Relaxed structures from a DFT study of EtSH adsorbed on chlorinated monoclinic HfO2(-111), with 2.3 terminal Cl and 6.9 bridging Cl per nm²

They can include metastable forms and reference structures, such as a clean host or a free molecule. Learned potentials proposed many of the starting structures, and made any amorphous part.

A slab (C2Cl24H6Hf36O60S), relaxed in r2SCAN+rVV10 with the first 42 atoms held:
129
Lattice="11.8704 0 0 -4.9449 11.0328 0 0 0 32" pbc="T T F"
Cl 4.511 2.11 5
Cl -1.092 5.788 5.001
Cl 5.171 9.465 5
Cl -0.351 2.509 5.469
Cl 5.913 6.187 5.468
Cl 0.31 9.863 5.469
Cl 7.944 3.608 5.684
Cl 2.34 7.286 5.684
Cl -3.265 10.963 5.684
Cl 7.888 0.628 5.99
Cl 2.283 4.305 5.99
Cl -3.322 7.982 5.99
O 10.39 0.469 7.192
Hf 9.594 2.335 7.177
O 4.785 4.146 7.191
Hf 3.989 6.012 7.177
O -0.821 7.824 7.192
Hf -1.616 9.69 7.177
Hf 3.752 2.41 7.281
Hf -1.853 6.087 7.281
Hf 4.412 9.765 7.281
O 4.139 0.48 7.472
O -1.466 4.158 7.473
O 4.799 7.835 7.473
Hf 6.124 0.074 7.667
Hf 0.519 3.752 7.667
Hf 6.784 7.429 7.666
O 1.78 2.051 7.759
O 8.045 5.729 7.76
O 2.44 9.406 7.759
Hf 0.452 0.42 7.875
Hf 6.717 4.098 7.874
Hf 1.112 7.775 7.874
O 5.896 2.092 8.122
O 0.29 5.77 8.122
O 6.556 9.447 8.122
O -0.585 2.196 8.509
O 5.681 5.873 8.509
O 0.076 9.551 8.509
O 8.383 2.891 8.671
O 2.777 6.569 8.671
O -2.828 10.246 8.671
O 3.76 2.921 9.389
O -1.846 6.599 9.388
O 4.42 10.277 9.386
O 6.623 0.191 9.747
O 1.02 3.867 9.748
O 7.283 7.545 9.747
O 0.229 0.29 9.986
O 6.494 3.967 9.985
O 0.889 7.644 9.986
Hf 5.439 2.031 10.281
Hf -0.167 5.711 10.284
Hf 6.1 9.386 10.282
O 4.192 0.41 10.449
O -1.412 4.086 10.449
O 4.85 7.764 10.45
Hf -0.272 2.314 10.624
Hf 5.992 5.993 10.622
Hf 0.385 9.673 10.627
Hf 8.529 3.479 10.664
Hf 2.922 7.154 10.667
Hf -2.682 10.833 10.669
O 9.673 1.691 10.831
O 4.066 5.367 10.829
O -1.538 9.046 10.83
Hf 8.429 0.061 10.977
Hf 2.822 3.738 10.98
Hf -2.781 7.417 10.981
O 1.755 1.819 11.297
O 8.02 5.498 11.294
O 2.412 9.176 11.293
O 7.24 1.911 11.511
O 1.633 5.583 11.518
O -3.971 9.264 11.512
O 4.496 2.838 11.885
O -1.109 6.519 11.884
O 5.155 10.194 11.881
O -0.121 2.906 12.644
O 6.143 6.584 12.641
O 8.851 3.59 12.748
O 3.239 7.262 12.75
O 0.528 10.262 12.652
O -2.36 10.943 12.753
O 7.978 0.003 13.139
O 2.373 3.674 13.147
O -3.233 7.357 13.145
Hf 1.55 1.672 13.416
Hf 7.815 5.359 13.41
Hf 2.204 9.034 13.41
O 0.202 0.059 13.493
O 6.475 3.741 13.496
O 0.868 7.41 13.508
Hf 7.736 2.026 13.559
Hf 2.127 5.698 13.57
Hf -3.479 9.38 13.569
O 9.717 1.623 13.813
O 4.112 5.297 13.808
O -1.493 8.977 13.817
Hf 4.503 3.365 13.978
Hf -1.105 7.047 13.996
Hf 5.158 10.724 13.983
O 3.462 1.627 14.138
Hf -1.352 3.445 14.138
O -2.143 5.307 14.122
Hf 4.909 7.122 14.134
O 4.118 8.985 14.114
Hf -0.694 10.794 14.168
Cl 5.996 1.477 15.244
Cl 0.384 5.141 15.267
Cl 6.636 8.814 15.254
Cl 0.311 2.166 15.608
Cl 6.58 5.841 15.605
Cl 1.005 9.525 15.599
Cl 8.592 3.256 15.815
Cl 2.991 6.931 15.814
Cl -2.674 10.602 15.784
Cl 3.794 3.684 16.291
Cl -1.803 7.348 16.294
Cl 4.458 11.016 16.292
H 6.9 0.501 17.692
H 4.248 1.613 17.774
H 6.296 2.907 18.169
S 4.57 0.431 18.332
C 6.343 0.786 18.587
C 6.618 2.229 18.963
H 7.688 2.379 19.12
H 6.649 0.106 19.384
H 6.088 2.506 19.875

A slab (C2Cl24H6Hf36O60S), relaxed in r2SCAN+rVV10 with the first 42 atoms held:
129
Lattice="11.8704 0 0 -4.9449 11.0328 0 0 0 32" pbc="T T F"
Cl 4.511 2.11 5
Cl -1.092 5.788 5.001
Cl 5.171 9.465 5
Cl -0.351 2.509 5.469
Cl 5.913 6.187 5.468
Cl 0.31 9.863 5.469
Cl 7.944 3.608 5.684
Cl 2.34 7.286 5.684
Cl -3.265 10.963 5.684
Cl 7.888 0.628 5.99
Cl 2.283 4.305 5.99
Cl -3.322 7.982 5.99
O 10.39 0.469 7.192
Hf 9.594 2.335 7.177
O 4.785 4.146 7.191
Hf 3.989 6.012 7.177
O -0.821 7.824 7.192
Hf -1.616 9.69 7.177
Hf 3.752 2.41 7.281
Hf -1.853 6.087 7.281
Hf 4.412 9.765 7.281
O 4.139 0.48 7.472
O -1.466 4.158 7.473
O 4.799 7.835 7.473
Hf 6.124 0.074 7.667
Hf 0.519 3.752 7.667
Hf 6.784 7.429 7.666
O 1.78 2.051 7.759
O 8.045 5.729 7.76
O 2.44 9.406 7.759
Hf 0.452 0.42 7.875
Hf 6.717 4.098 7.874
Hf 1.112 7.775 7.874
O 5.896 2.092 8.122
O 0.29 5.77 8.122
O 6.556 9.447 8.122
O -0.585 2.196 8.509
O 5.681 5.873 8.509
O 0.076 9.551 8.509
O 8.383 2.891 8.671
O 2.777 6.569 8.671
O -2.828 10.246 8.671
O 3.76 2.921 9.389
O -1.845 6.599 9.388
O 4.42 10.277 9.385
O 6.623 0.191 9.748
O 1.02 3.867 9.748
O 7.283 7.544 9.746
O 0.229 0.29 9.985
O 6.494 3.967 9.985
O 0.889 7.644 9.987
Hf 5.439 2.032 10.281
Hf -0.166 5.711 10.284
Hf 6.1 9.386 10.28
O 4.192 0.409 10.448
O -1.412 4.086 10.448
O 4.85 7.764 10.448
Hf -0.273 2.314 10.624
Hf 5.991 5.992 10.621
Hf 0.384 9.674 10.63
Hf 8.529 3.479 10.664
Hf 2.921 7.155 10.667
Hf -2.682 10.834 10.669
O 9.673 1.691 10.831
O 4.066 5.368 10.828
O -1.538 9.046 10.832
Hf 8.429 0.061 10.977
Hf 2.822 3.738 10.98
Hf -2.78 7.416 10.979
O 1.755 1.819 11.296
O 8.021 5.498 11.292
O 2.409 9.178 11.295
O 7.24 1.912 11.51
O 1.633 5.584 11.518
O -3.971 9.265 11.508
O 4.494 2.836 11.886
O -1.109 6.518 11.884
O 5.154 10.192 11.879
O -0.122 2.906 12.644
O 6.145 6.587 12.639
O 8.851 3.591 12.748
O 3.237 7.264 12.749
O 0.525 10.264 12.658
O -2.357 10.944 12.754
O 7.978 0.004 13.139
O 2.373 3.673 13.145
O -3.23 7.357 13.142
Hf 1.55 1.673 13.415
Hf 7.814 5.359 13.409
Hf 2.202 9.036 13.412
O 0.202 0.061 13.49
O 6.475 3.743 13.494
O 0.867 7.411 13.51
Hf 7.734 2.026 13.558
Hf 2.128 5.697 13.571
Hf -3.478 9.38 13.564
O 9.716 1.624 13.816
O 4.114 5.297 13.799
O -1.493 8.979 13.824
Hf 4.502 3.365 13.979
Hf -1.106 7.047 13.995
Hf 5.159 10.724 13.98
O 3.46 1.626 14.146
Hf -1.353 3.445 14.138
O -2.145 5.308 14.125
Hf 4.907 7.122 14.129
O 4.116 8.987 14.116
Hf -0.693 10.795 14.18
Cl 6.001 1.48 15.248
Cl 6.637 8.803 15.241
Cl 0.383 5.142 15.265
Cl 0.315 2.168 15.607
Cl 6.574 5.835 15.603
Cl 1.009 9.527 15.607
Cl 8.594 3.254 15.819
Cl 2.991 6.932 15.811
Cl -2.696 10.59 15.778
Cl 3.773 3.699 16.28
Cl -1.798 7.345 16.298
Cl 4.497 11.013 16.295
H 7.27 0.424 18.037
H 3.415 1.464 17.952
H 5.79 2.467 17.978
S 4.364 0.543 18.191
C 5.666 1.698 18.742
C 6.95 0.918 18.955
H 7.75 1.591 19.268
H 6.825 0.155 19.725
H 5.337 2.18 19.663

A slab (C2Cl24H6Hf36O60S), relaxed in r2SCAN+rVV10 with the first 42 atoms held:
129
Lattice="11.8704 0 0 -4.9449 11.0328 0 0 0 32" pbc="T T F"
Cl 4.511 2.11 5
Cl -1.092 5.788 5.001
Cl 5.171 9.465 5
Cl -0.351 2.509 5.469
Cl 5.913 6.187 5.468
Cl 0.31 9.863 5.469
Cl 7.944 3.608 5.684
Cl 2.34 7.286 5.684
Cl -3.265 10.963 5.684
Cl 7.888 0.628 5.99
Cl 2.283 4.305 5.99
Cl -3.322 7.982 5.99
O 10.39 0.469 7.192
Hf 9.594 2.335 7.177
O 4.785 4.146 7.191
Hf 3.989 6.012 7.177
O -0.821 7.824 7.192
Hf -1.616 9.69 7.177
Hf 3.752 2.41 7.281
Hf -1.853 6.087 7.281
Hf 4.412 9.765 7.281
O 4.139 0.48 7.472
O -1.466 4.158 7.473
O 4.799 7.835 7.473
Hf 6.124 0.074 7.667
Hf 0.519 3.752 7.667
Hf 6.784 7.429 7.666
O 1.78 2.051 7.759
O 8.045 5.729 7.76
O 2.44 9.406 7.759
Hf 0.452 0.42 7.875
Hf 6.717 4.098 7.874
Hf 1.112 7.775 7.874
O 5.896 2.092 8.122
O 0.29 5.77 8.122
O 6.556 9.447 8.122
O -0.585 2.196 8.509
O 5.681 5.873 8.509
O 0.076 9.551 8.509
O 8.383 2.891 8.671
O 2.777 6.569 8.671
O -2.828 10.246 8.671
O 3.76 2.921 9.389
O -1.846 6.599 9.388
O 4.42 10.277 9.386
O 6.623 0.191 9.747
O 1.02 3.867 9.748
O 7.283 7.545 9.747
O 0.229 0.29 9.986
O 6.494 3.967 9.985
O 0.889 7.644 9.986
Hf 5.439 2.031 10.281
Hf -0.167 5.711 10.284
Hf 6.1 9.386 10.282
O 4.192 0.41 10.449
O -1.412 4.086 10.449
O 4.851 7.764 10.45
Hf -0.272 2.314 10.624
Hf 5.992 5.993 10.622
Hf 0.385 9.673 10.627
Hf 8.529 3.48 10.664
Hf 2.922 7.154 10.667
Hf -2.682 10.833 10.669
O 9.673 1.692 10.831
O 4.066 5.367 10.829
O -1.538 9.046 10.831
Hf 8.429 0.061 10.977
Hf 2.821 3.738 10.98
Hf -2.781 7.417 10.981
O 1.755 1.819 11.297
O 8.02 5.498 11.293
O 2.412 9.177 11.293
O 7.24 1.911 11.511
O 1.633 5.584 11.517
O -3.971 9.264 11.512
O 4.496 2.838 11.885
O -1.109 6.519 11.884
O 5.155 10.194 11.881
O -0.121 2.906 12.644
O 6.143 6.584 12.641
O 8.851 3.59 12.748
O 3.239 7.262 12.75
O 0.528 10.262 12.652
O -2.36 10.943 12.753
O 7.978 0.004 13.139
O 2.374 3.674 13.146
O -3.233 7.357 13.145
Hf 1.549 1.672 13.416
Hf 7.815 5.359 13.41
Hf 2.204 9.034 13.41
O 0.202 0.059 13.494
O 6.476 3.741 13.496
O 0.868 7.41 13.509
Hf 7.736 2.026 13.559
Hf 2.127 5.698 13.57
Hf -3.479 9.38 13.569
O 9.717 1.623 13.813
O 4.112 5.297 13.808
O -1.493 8.977 13.817
Hf 4.503 3.365 13.977
Hf -1.105 7.047 13.996
Hf 5.158 10.724 13.983
O 3.462 1.627 14.138
Hf -1.352 3.445 14.138
O -2.143 5.307 14.122
Hf 4.909 7.122 14.134
O 4.118 8.985 14.114
Hf -0.694 10.794 14.168
Cl 5.995 1.478 15.244
Cl 0.384 5.141 15.267
Cl 6.637 8.814 15.254
Cl 0.311 2.166 15.608
Cl 6.58 5.841 15.605
Cl 1.006 9.526 15.6
Cl 8.591 3.256 15.815
Cl 2.991 6.931 15.814
Cl -2.673 10.602 15.785
Cl 3.793 3.684 16.289
Cl -1.803 7.348 16.294
Cl 4.458 11.016 16.292
H 6.905 0.539 17.699
H 4.238 1.615 17.773
H 6.267 2.937 18.167
S 4.575 0.438 18.333
C 6.342 0.819 18.592
C 6.595 2.266 18.964
H 7.663 2.432 19.125
H 6.656 0.145 19.391
H 6.058 2.539 19.873

A slab (C2Cl24H6Hf36O60S), relaxed in r2SCAN+rVV10 with the first 42 atoms held:
129
Lattice="11.8704 0 0 -4.9449 11.0328 0 0 0 32" pbc="T T F"
Cl 4.511 2.11 5
Cl -1.092 5.788 5.001
Cl 5.171 9.465 5
Cl -0.351 2.509 5.469
Cl 5.913 6.187 5.468
Cl 0.31 9.863 5.469
Cl 7.944 3.608 5.684
Cl 2.34 7.286 5.684
Cl -3.265 10.963 5.684
Cl 7.888 0.628 5.99
Cl 2.283 4.305 5.99
Cl -3.322 7.982 5.99
O 10.39 0.469 7.192
Hf 9.594 2.335 7.177
O 4.785 4.146 7.191
Hf 3.989 6.012 7.177
O -0.821 7.824 7.192
Hf -1.616 9.69 7.177
Hf 3.752 2.41 7.281
Hf -1.853 6.087 7.281
Hf 4.412 9.765 7.281
O 4.139 0.48 7.472
O -1.466 4.158 7.473
O 4.799 7.835 7.473
Hf 6.124 0.074 7.667
Hf 0.519 3.752 7.667
Hf 6.784 7.429 7.666
O 1.78 2.051 7.759
O 8.045 5.729 7.76
O 2.44 9.406 7.759
Hf 0.452 0.42 7.875
Hf 6.717 4.098 7.874
Hf 1.112 7.775 7.874
O 5.896 2.092 8.122
O 0.29 5.77 8.122
O 6.556 9.447 8.122
O -0.585 2.196 8.509
O 5.681 5.873 8.509
O 0.076 9.551 8.509
O 8.383 2.891 8.671
O 2.777 6.569 8.671
O -2.828 10.246 8.671
O 3.76 2.921 9.389
O -1.845 6.599 9.388
O 4.421 10.276 9.386
O 6.623 0.191 9.748
O 1.021 3.867 9.748
O 7.283 7.545 9.747
O 0.23 0.29 9.986
O 6.494 3.967 9.985
O 0.889 7.644 9.986
Hf 5.439 2.031 10.281
Hf -0.166 5.711 10.284
Hf 6.1 9.386 10.282
O 4.192 0.409 10.449
O -1.411 4.087 10.447
O 4.85 7.764 10.449
Hf -0.272 2.315 10.624
Hf 5.991 5.993 10.622
Hf 0.385 9.673 10.629
Hf 8.53 3.481 10.663
Hf 2.921 7.154 10.666
Hf -2.682 10.833 10.67
O 9.673 1.692 10.831
O 4.066 5.367 10.829
O -1.538 9.047 10.832
Hf 8.43 0.061 10.976
Hf 2.822 3.737 10.981
Hf -2.781 7.417 10.98
O 1.755 1.819 11.298
O 8.02 5.499 11.293
O 2.411 9.177 11.293
O 7.241 1.913 11.508
O 1.633 5.583 11.518
O -3.971 9.265 11.511
O 4.495 2.835 11.886
O -1.109 6.519 11.884
O 5.156 10.194 11.88
O -0.121 2.907 12.644
O 6.143 6.586 12.64
O 8.853 3.593 12.746
O 3.238 7.261 12.749
O 0.525 10.26 12.655
O -2.36 10.944 12.755
O 7.979 0.004 13.135
O 2.374 3.673 13.148
O -3.232 7.358 13.145
Hf 1.549 1.673 13.416
Hf 7.815 5.359 13.409
Hf 2.202 9.035 13.409
O 0.201 0.06 13.495
O 6.476 3.744 13.494
O 0.868 7.409 13.508
Hf 7.737 2.027 13.552
Hf 2.128 5.697 13.57
Hf -3.48 9.38 13.568
O 9.718 1.625 13.814
O 4.113 5.296 13.807
O -1.495 8.978 13.822
Hf 4.504 3.364 13.982
Hf -1.105 7.048 13.995
Hf 5.155 10.724 13.984
O 3.458 1.627 14.146
Hf -1.353 3.446 14.137
O -2.143 5.309 14.123
Hf 4.908 7.122 14.132
O 4.116 8.985 14.113
Hf -0.695 10.796 14.175
Cl 6.003 1.468 15.225
Cl 0.385 5.14 15.267
Cl 6.631 8.816 15.253
Cl 0.31 2.165 15.61
Cl 6.581 5.845 15.604
Cl 1.005 9.52 15.602
Cl 8.588 3.259 15.813
Cl 2.992 6.928 15.814
Cl -2.683 10.593 15.786
Cl 3.816 3.683 16.296
Cl -1.799 7.344 16.298
Cl 4.441 11.017 16.289
H 5.973 2.411 17.868
S 4.56 0.5 18.203
H 3.615 1.455 18.194
H 6.848 0.981 18.411
C 5.964 1.596 18.594
C 5.943 2.13 20.014
H 5.058 2.745 20.183
H 6.825 2.75 20.194
H 5.936 1.318 20.74
